Relaxed structures: Pbcn CaNb2O6(010) on P3221 SiO2(10-10)

1 cell of CaNb2O6(010) on 3 of SiO2(10-10), with [001] along [0001]; the film is strained by +3.4% and −2.4% in the plane and +0.0% along its normal. The learned potential PET-MAD placed the film on the substrate, for up to three pairs of terminations. DFT then relaxed up to 6 Å on each side of the interface, with the rest of the substrate held and the rest of the film rigid, and the same atoms of each slab alone.

The interface (14 Ca, 28 Nb, 174 O and 45 Si atoms), relaxed in r2SCAN+rVV10:
261
Lattice="0 5.3827 0 -14.622 0 0 0 0 56" pbc="T T F"
O -10.149 4.505 7.257
O -5.275 4.505 7.257
O -0.401 4.505 7.257
Si -9.779 3.753 8.508
Si -4.905 3.753 8.508
Si -0.031 3.753 8.508
O -10.487 2.419 9.05
O -5.613 2.419 9.05
O -0.739 2.419 9.05
O -13.547 4.196 9.604
O -8.673 4.196 9.604
O -3.799 4.196 9.604
O -12.494 1.178 10.194
O -7.62 1.178 10.194
O -2.746 1.178 10.194
Si -11.027 1.794 10.439
Si -6.153 1.794 10.439
Si -1.279 1.794 10.439
Si -13.462 5.38 10.715
Si -8.588 5.38 10.715
Si -3.714 5.38 10.715
O -10.067 0.599 10.946
O -5.193 0.599 10.946
O -0.319 0.599 10.946
O -11.06 2.972 11.542
O -6.186 2.972 11.542
O -1.312 2.972 11.542
O -12.926 4.76 12.099
O -8.052 4.76 12.099
O -3.178 4.76 12.099
Si -12.003 3.579 12.702
Si -7.129 3.579 12.702
Si -2.255 3.579 12.702
O -12.946 2.396 13.266
O -8.072 2.396 13.266
O -3.198 2.396 13.266
O -11.078 4.193 13.867
O -6.204 4.193 13.867
O -1.33 4.193 13.867
O -10.093 1.19 14.435
O -5.219 1.19 14.435
O -0.345 1.19 14.435
Si -13.49 1.794 14.661
Si -8.616 1.794 14.661
Si -3.742 1.794 14.661
Si -11.053 0 14.961
Si -6.179 0 14.961
Si -1.305 0 14.961
O -12.53 0.604 15.187
O -7.656 0.604 15.187
O -2.782 0.604 15.187
O -13.515 2.984 15.755
O -8.641 2.984 15.755
O -3.767 2.984 15.755
O -10.51 4.779 16.353
O -5.636 4.779 16.353
O -0.762 4.779 16.353
Si -14.449 3.588 16.922
Si -9.575 3.588 16.922
Si -4.701 3.588 16.922
O -10.51 2.398 17.49
O -5.636 2.398 17.49
O -0.762 2.398 17.49
O -13.515 4.193 18.088
O -8.641 4.193 18.088
O -3.767 4.193 18.088
O -12.53 1.19 18.656
O -7.656 1.19 18.656
O -2.782 1.19 18.656
Si -11.053 1.794 18.882
Si -6.179 1.794 18.882
Si -1.305 1.794 18.882
Si -13.49 0 19.182
Si -8.616 0 19.182
Si -3.742 0 19.182
O -10.093 0.604 19.408
O -5.219 0.604 19.408
O -0.345 0.604 19.408
O -11.078 2.984 19.976
O -6.204 2.984 19.976
O -1.33 2.984 19.976
O -12.947 4.779 20.574
O -8.073 4.779 20.574
O -3.199 4.779 20.574
Si -12.012 3.588 21.143
Si -7.138 3.588 21.143
Si -2.264 3.588 21.143
O -12.947 2.398 21.711
O -8.073 2.398 21.711
O -3.199 2.398 21.711
O -11.078 4.193 22.309
O -6.204 4.193 22.309
O -1.33 4.193 22.309
O -10.093 1.19 22.877
O -5.219 1.19 22.877
O -0.345 1.19 22.877
Si -13.49 1.794 23.103
Si -8.616 1.794 23.103
Si -3.742 1.794 23.103
Si -6.179 0.008 23.392
Si -1.303 0 23.406
Si -11.058 5.377 23.405
O -12.529 0.603 23.625
O -7.661 0.598 23.627
O -2.787 0.599 23.624
O -13.512 2.967 24.232
O -8.648 2.977 24.209
O -3.761 2.979 24.211
O -10.564 4.691 24.783
O -5.594 4.812 24.775
O -0.758 4.757 24.779
Si -9.692 3.46 25.343
Si -4.785 3.536 25.326
Si -14.542 3.512 25.369
O -5.846 2.342 25.644
O -10.533 2.146 25.806
O -0.884 2.276 25.767
O -8.922 3.981 26.659
O -4.015 3.983 26.676
O -13.751 4.059 26.679
O -7.076 0.353 27.018
Si -6.028 1.575 27.051
O -2.119 0.4 27.225
O -11.902 0.393 27.278
Si -10.847 1.605 27.31
Si -1.155 1.728 27.291
O -4.592 1.044 27.518
Si -3.546 5.196 27.632
Si -8.401 5.105 27.664
Si -13.354 5.214 27.729
O -14.305 1.133 27.761
O -9.472 0.931 27.965
O -6.591 2.684 28.084
O -11.325 2.929 28.13
O -1.68 2.91 28.186
O -8.169 4.435 29.153
O -3.735 4.769 29.248
O -13.395 4.646 29.31
O -1.265 0.814 29.896
Nb -7.145 2.878 29.895
O -6.099 1.042 30.003
O -11.516 1.126 29.979
Nb -12.003 2.834 29.959
Ca -2.194 3.002 30.223
Ca -9.635 0.168 30.617
Nb -4.76 0.071 30.75
Nb -14.45 0.401 30.762
O -8.433 2.128 30.891
O -13.643 2.272 30.896
O -5.872 3.716 30.979
O -10.852 3.646 31.097
O -3.7 1.548 31.297
O -0.801 4.273 31.546
O -3.683 4.19 32.107
O -0.769 1.518 32.384
O -8.195 4.724 32.353
O -10.7 0.973 32.495
O -13.233 4.92 32.55
O -5.691 0.822 32.662
Nb -4.575 2.639 32.836
Nb -14.459 3.077 32.872
Ca -9.563 2.884 33.002
Ca -2.173 0.097 33.429
Nb -11.936 0.437 33.654
Nb -7.098 5.276 33.65
O -12.993 2.229 33.821
O -5.945 3.52 33.846
O -3.438 2.068 34.064
O -8.049 1.453 34.242
O -0.885 3.693 34.192
O -10.932 4.284 34.294
O -10.933 1.613 35.08
O -8.065 4.115 35.081
O -0.904 1.012 35.229
O -3.474 4.714 35.228
O -5.956 0.803 35.52
O -13.043 4.924 35.517
Nb -7.091 2.58 35.727
Nb -11.909 3.146 35.726
Ca -2.187 2.866 35.964
Ca -9.498 0.175 36.281
Nb -14.412 0.471 36.507
Nb -4.585 5.254 36.508
O -13.287 2.238 36.718
O -5.709 3.482 36.718
O -8.215 2.037 37
O -10.788 3.692 37
O -3.603 1.403 37.163
O -0.774 4.325 37.165
O -0.771 1.633 37.94
O -3.607 4.096 37.944
O -10.788 1.001 38.106
O -8.212 4.727 38.107
O -5.71 0.794 38.386
O -13.287 4.931 38.385
Nb -4.588 2.562 38.595
Nb -14.41 3.163 38.597
Ca -9.499 2.867 38.825
Ca -2.186 0.175 39.139
Nb -11.908 0.454 39.379
Nb -7.088 5.271 39.38
O -13.042 2.23 39.586
O -5.958 3.496 39.584
O -3.476 2.023 39.876
O -0.901 3.702 39.877
O -8.064 1.423 40.025
O -10.931 4.306 40.026
O -10.933 1.613 40.816
O -8.065 4.115 40.818
O -0.904 1.012 40.965
O -3.474 4.714 40.964
O -5.956 0.803 41.256
O -13.043 4.924 41.254
Nb -7.091 2.58 41.463
Nb -11.909 3.146 41.462
Ca -2.187 2.866 41.7
Ca -9.498 0.175 42.018
Nb -14.412 0.471 42.243
Nb -4.585 5.254 42.244
O -13.287 2.238 42.454
O -5.709 3.482 42.454
O -8.215 2.037 42.736
O -10.788 3.692 42.736
O -3.603 1.403 42.899
O -0.774 4.325 42.901
O -0.767 1.645 43.673
O -3.608 4.082 43.673
O -10.749 0.994 43.845
O -8.247 4.732 43.841
O -5.745 0.828 44.075
O -13.248 4.897 44.074
Nb -4.604 2.582 44.348
Nb -14.391 3.144 44.348
Ca -9.5 2.865 44.541
Ca -2.185 0.17 44.855
Nb -11.857 0.37 45.09
Nb -7.141 5.358 45.087
O -13.051 2.154 45.329
O -5.944 3.578 45.328
O -3.499 1.994 45.624
O -0.872 3.728 45.627
O -8.101 1.471 45.764
O -10.895 4.26 45.768
O -10.971 1.526 46.615
O -8.027 4.202 46.609
O -1.008 1.105 46.666
O -3.366 4.616 46.664
O -5.893 1.036 46.806
O -13.1 4.698 46.808
Nb -6.994 2.695 47.261
Nb -12.007 3.031 47.263
Ca -2.188 2.861 47.437
Ca -9.501 0.169 47.657
Nb -14.378 0.367 47.732
Nb -4.62 5.356 47.727
O -13.275 1.941 48.258
O -5.727 3.79 48.258
O -8.074 1.935 48.437
O -10.932 3.793 48.442
O -3.716 1.115 48.737
O -0.66 4.609 48.742

The strained slab of Pbcn CaNb2O6(010) alone (14 Ca, 28 Nb and 84 O atoms), relaxed in r2SCAN+rVV10:
126
Lattice="0 5.3827 0 -14.622 0 0 0 0 33.6" pbc="T T F"
O -11.037 1.94 7.043
O -7.978 3.812 7.061
O -0.757 1.113 7.343
O -3.629 4.628 7.345
O -5.98 1.091 7.549
O -13.029 4.652 7.548
Nb -7.073 2.673 8.07
Ca -2.191 2.871 8.124
Nb -11.935 3.069 8.065
Ca -9.493 0.168 8.368
Nb -4.698 0.008 8.527
Nb -14.31 0.351 8.526
O -13.209 2.01 8.984
O -5.795 3.728 8.986
O -8.32 1.935 9.14
O -10.683 3.797 9.137
O -3.659 1.518 9.173
O -0.726 4.223 9.177
O -0.793 1.567 10.023
O -3.591 4.173 10.025
O -10.825 1.04 10.176
O -8.175 4.689 10.178
O -5.742 0.905 10.465
O -13.26 4.829 10.463
Nb -4.546 2.667 10.697
Nb -14.453 3.07 10.697
Ca -9.503 2.865 10.943
Ca -2.188 0.175 11.248
Nb -11.931 0.448 11.453
Nb -7.069 5.284 11.455
O -13.073 2.186 11.717
O -5.929 3.546 11.719
O -3.44 2.042 11.943
O -0.937 3.692 11.946
O -8.069 1.411 12.118
O -10.933 4.32 12.117
O -10.935 1.615 12.902
O -8.066 4.117 12.904
O -3.475 4.716 13.05
O -0.905 1.014 13.051
O -5.957 0.805 13.342
O -13.044 4.926 13.34
Nb -7.093 2.582 13.549
Nb -11.91 3.148 13.548
Ca -2.188 2.868 13.786
Ca -9.499 0.177 14.104
Nb -14.413 0.473 14.329
Nb -4.587 5.256 14.331
O -13.289 2.24 14.541
O -5.71 3.484 14.54
O -8.216 2.039 14.822
O -10.789 3.694 14.822
O -3.604 1.405 14.985
O -0.775 4.327 14.987
O -0.773 1.635 15.763
O -3.609 4.098 15.766
O -10.789 1.003 15.928
O -8.213 4.729 15.929
O -5.711 0.796 16.208
O -13.288 4.933 16.208
Nb -4.589 2.564 16.418
Nb -14.411 3.165 16.419
Ca -9.501 2.869 16.647
Ca -2.187 0.177 16.962
Nb -11.909 0.456 17.201
Nb -7.089 5.273 17.202
O -13.043 2.232 17.408
O -5.959 3.498 17.407
O -3.478 2.025 17.698
O -0.903 3.704 17.699
O -8.065 1.425 17.848
O -10.933 4.307 17.848
O -10.935 1.615 18.638
O -8.066 4.117 18.64
O -0.905 1.014 18.787
O -3.475 4.716 18.786
O -5.957 0.805 19.078
O -13.044 4.926 19.076
Nb -7.093 2.582 19.285
Nb -11.91 3.148 19.284
Ca -2.188 2.868 19.522
Ca -9.499 0.177 19.84
Nb -14.413 0.473 20.065
Nb -4.587 5.256 20.067
O -13.289 2.24 20.277
O -5.71 3.484 20.276
O -8.216 2.039 20.558
O -10.789 3.694 20.558
O -3.604 1.405 20.721
O -0.775 4.327 20.723
O -0.769 1.647 21.495
O -3.609 4.085 21.495
O -10.751 0.996 21.667
O -8.249 4.734 21.663
O -5.747 0.83 21.898
O -13.249 4.899 21.896
Nb -4.605 2.583 22.17
Nb -14.393 3.147 22.17
Ca -9.501 2.867 22.364
Ca -2.187 0.172 22.678
Nb -11.859 0.372 22.913
Nb -7.142 5.36 22.909
O -13.053 2.156 23.152
O -5.945 3.58 23.15
O -3.501 1.996 23.446
O -0.874 3.73 23.449
O -8.102 1.473 23.586
O -10.896 4.262 23.591
O -10.972 1.528 24.437
O -8.029 4.204 24.431
O -1.009 1.107 24.488
O -3.367 4.618 24.486
O -5.894 1.038 24.628
O -13.101 4.7 24.631
Nb -6.995 2.696 25.084
Nb -12.008 3.033 25.085
Ca -2.189 2.863 25.259
Ca -9.502 0.171 25.479
Nb -4.621 5.359 25.549
Nb -14.38 0.369 25.555
O -13.277 1.943 26.08
O -5.728 3.792 26.08
O -8.075 1.937 26.259
O -10.934 3.795 26.265
O -3.717 1.117 26.56
O -0.661 4.611 26.564

The interface (14 Ca, 28 Nb, 174 O and 45 Si atoms), relaxed in r2SCAN+rVV10:
261
Lattice="0 5.3827 0 -14.622 0 0 0 0 56" pbc="T T F"
O -13.638 3.945 7.595
O -8.764 3.945 7.595
O -3.89 3.945 7.595
O -11.87 0.761 7.833
O -6.996 0.761 7.833
O -2.122 0.761 7.833
Si -13.154 5.165 8.384
Si -8.28 5.165 8.384
Si -3.406 5.165 8.384
Si -10.784 1.584 8.602
Si -5.91 1.584 8.602
Si -1.036 1.584 8.602
O -14.216 1.032 8.69
O -9.342 1.032 8.69
O -4.468 1.032 8.69
O -11.064 2.802 9.546
O -6.19 2.802 9.546
O -1.316 2.802 9.546
O -12.652 4.863 9.948
O -7.778 4.863 9.948
O -2.904 4.863 9.948
Si -11.986 3.586 10.643
Si -7.112 3.586 10.643
Si -2.238 3.586 10.643
O -12.996 2.469 11.218
O -8.122 2.469 11.218
O -3.248 2.469 11.218
O -11.05 4.16 11.83
O -6.176 4.16 11.83
O -1.302 4.16 11.83
O -10.09 1.18 12.353
O -5.216 1.18 12.353
O -0.342 1.18 12.353
Si -13.493 1.802 12.598
Si -8.619 1.802 12.598
Si -3.745 1.802 12.598
Si -11.053 0 12.899
Si -6.179 0 12.899
Si -1.305 0 12.899
O -12.53 0.604 13.125
O -7.656 0.604 13.125
O -2.782 0.604 13.125
O -13.515 2.984 13.693
O -8.641 2.984 13.693
O -3.767 2.984 13.693
O -10.51 4.779 14.291
O -5.636 4.779 14.291
O -0.762 4.779 14.291
Si -14.449 3.588 14.859
Si -9.575 3.588 14.859
Si -4.701 3.588 14.859
O -10.51 2.398 15.428
O -5.636 2.398 15.428
O -0.762 2.398 15.428
O -13.515 4.193 16.026
O -8.641 4.193 16.026
O -3.767 4.193 16.026
O -12.53 1.19 16.594
O -7.656 1.19 16.594
O -2.782 1.19 16.594
Si -11.053 1.794 16.82
Si -6.179 1.794 16.82
Si -1.305 1.794 16.82
Si -13.49 0 17.12
Si -8.616 0 17.12
Si -3.742 0 17.12
O -10.093 0.604 17.346
O -5.219 0.604 17.346
O -0.345 0.604 17.346
O -11.078 2.984 17.914
O -6.204 2.984 17.914
O -1.33 2.984 17.914
O -12.947 4.779 18.512
O -8.073 4.779 18.512
O -3.199 4.779 18.512
Si -12.012 3.588 19.08
Si -7.138 3.588 19.08
Si -2.264 3.588 19.08
O -12.947 2.398 19.648
O -8.073 2.398 19.648
O -3.199 2.398 19.648
O -11.078 4.193 20.246
O -6.204 4.193 20.246
O -1.33 4.193 20.246
O -10.093 1.19 20.815
O -5.219 1.19 20.815
O -0.345 1.19 20.815
Si -13.49 1.794 21.041
Si -8.616 1.794 21.041
Si -3.742 1.794 21.041
Si -11.053 0 21.341
Si -6.179 0 21.341
Si -1.305 0 21.341
O -12.53 0.604 21.567
O -7.656 0.604 21.567
O -2.782 0.604 21.567
O -13.515 2.984 22.135
O -8.641 2.984 22.135
O -3.767 2.984 22.135
O -10.499 4.792 22.732
O -5.625 4.783 22.735
O -0.747 4.793 22.732
Si -14.408 3.629 23.315
Si -9.582 3.586 23.289
Si -4.688 3.595 23.311
O -10.524 2.412 23.856
O -5.634 2.427 23.919
O -0.715 2.485 23.967
O -13.449 4.259 24.444
O -8.631 4.135 24.463
O -3.73 4.202 24.464
O -7.625 1.07 25.037
O -12.562 1.284 24.963
O -2.755 1.254 24.954
Si -11.063 1.802 25.244
Si -6.177 1.737 25.269
Si -1.279 1.817 25.313
Si -13.454 0.072 25.539
Si -3.674 0.052 25.508
Si -8.655 5.323 25.558
O -10.132 0.558 25.693
O -5.167 0.588 25.777
O -0.345 0.583 25.776
O -11.073 2.938 26.404
O -6.327 2.862 26.431
O -1.377 2.904 26.516
O -12.784 4.882 26.885
O -3.016 4.922 26.891
O -8.213 4.608 26.952
Si -7.555 3.215 27.411
Si -12.256 3.45 27.402
Si -2.457 3.557 27.516
O -8.54 1.926 27.659
O -13.325 2.372 27.776
O -3.623 2.476 27.832
O -11.513 3.787 28.905
O -7.129 3.295 28.993
O -1.91 3.836 29.042
O -4.507 0.213 29.148
O -14.211 5.33 29.3
O -9.322 0.018 29.546
Nb -8.303 1.711 29.612
Nb -3.623 1.664 29.578
Ca -13.2 1.891 29.854
Nb -10.619 4.399 30.405
Ca -5.848 4.442 30.393
Nb -0.854 4.793 30.354
O -2.019 1.072 30.508
O -7.026 1.042 30.678
O -9.522 2.673 30.678
O -4.598 2.598 30.797
O -11.697 0.487 30.973
O -14.561 3.245 31.128
O -11.722 3.154 31.769
O -14.593 0.568 31.909
O -7.199 3.654 32.083
O -4.559 5.372 32.069
O -2.117 3.837 32.26
O -9.672 5.2 32.298
Nb -10.821 1.613 32.491
Nb -0.943 2.095 32.504
Ca -5.826 1.822 32.683
Ca -13.218 4.491 33.057
Nb -8.315 4.247 33.33
Nb -3.412 4.79 33.3
O -2.333 1.17 33.496
O -9.465 2.496 33.528
O -11.954 1.03 33.725
O -14.501 2.67 33.815
O -7.334 0.415 33.918
O -4.442 3.267 33.94
O -4.453 0.584 34.733
O -7.321 3.087 34.735
O -11.912 3.686 34.881
O -14.482 5.366 34.882
O -2.344 3.895 35.171
O -9.43 5.157 35.173
Nb -8.295 1.552 35.38
Nb -3.477 2.117 35.379
Ca -13.199 1.837 35.617
Ca -5.888 4.529 35.935
Nb -10.801 4.225 36.161
Nb -0.974 4.825 36.16
O -2.099 1.21 36.371
O -9.677 2.454 36.371
O -7.171 1.008 36.653
O -4.598 2.663 36.653
O -11.783 0.374 36.816
O -14.613 3.297 36.818
O -14.615 0.605 37.593
O -11.779 3.068 37.597
O -7.174 3.698 37.76
O -4.598 5.355 37.759
O -2.099 3.902 38.038
O -9.676 5.148 38.039
Nb -10.798 1.534 38.248
Nb -0.976 2.134 38.25
Ca -5.887 1.839 38.478
Ca -13.2 4.529 38.792
Nb -8.298 4.243 39.033
Nb -3.478 4.808 39.032
O -2.344 1.202 39.239
O -9.428 2.467 39.238
O -11.91 0.994 39.529
O -14.485 2.673 39.53
O -7.322 0.394 39.678
O -4.455 3.277 39.679
O -4.453 0.584 40.469
O -7.321 3.087 40.471
O -11.912 3.686 40.617
O -14.482 5.366 40.618
O -2.344 3.895 40.907
O -9.43 5.157 40.909
Nb -8.295 1.552 41.116
Nb -3.477 2.117 41.115
Ca -13.199 1.837 41.353
Ca -5.888 4.529 41.671
Nb -10.801 4.225 41.898
Nb -0.974 4.825 41.896
O -2.099 1.21 42.108
O -9.677 2.454 42.107
O -7.171 1.008 42.389
O -4.598 2.663 42.389
O -11.783 0.374 42.552
O -14.613 3.297 42.554
O -14.619 0.616 43.326
O -11.778 3.054 43.326
O -7.139 3.703 43.494
O -4.637 5.348 43.498
O -2.138 3.869 43.727
O -9.641 5.182 43.728
Nb -10.782 1.553 44.001
Nb -0.995 2.116 44.001
Ca -5.886 1.836 44.194
Ca -13.201 4.525 44.508
Nb -8.245 4.329 44.74
Nb -3.529 4.724 44.743
O -2.335 1.125 44.983
O -9.442 2.549 44.981
O -11.887 0.965 45.277
O -14.514 2.699 45.28
O -7.285 0.442 45.417
O -4.491 3.231 45.422
O -14.378 0.076 46.319
O -4.415 0.497 46.268
O -7.359 3.173 46.262
O -12.02 3.587 46.317
O -9.493 0.007 46.459
O -2.286 3.67 46.462
Nb -8.392 1.666 46.914
Nb -3.379 2.002 46.916
Ca -13.198 1.832 47.09
Ca -5.885 4.523 47.31
Nb -10.767 4.328 47.38
Nb -1.008 4.721 47.385
O -2.111 0.912 47.911
O -9.659 2.762 47.911
O -7.312 0.906 48.09
O -4.454 2.764 48.095
O -11.67 0.087 48.391
O -0.104 3.58 48.395
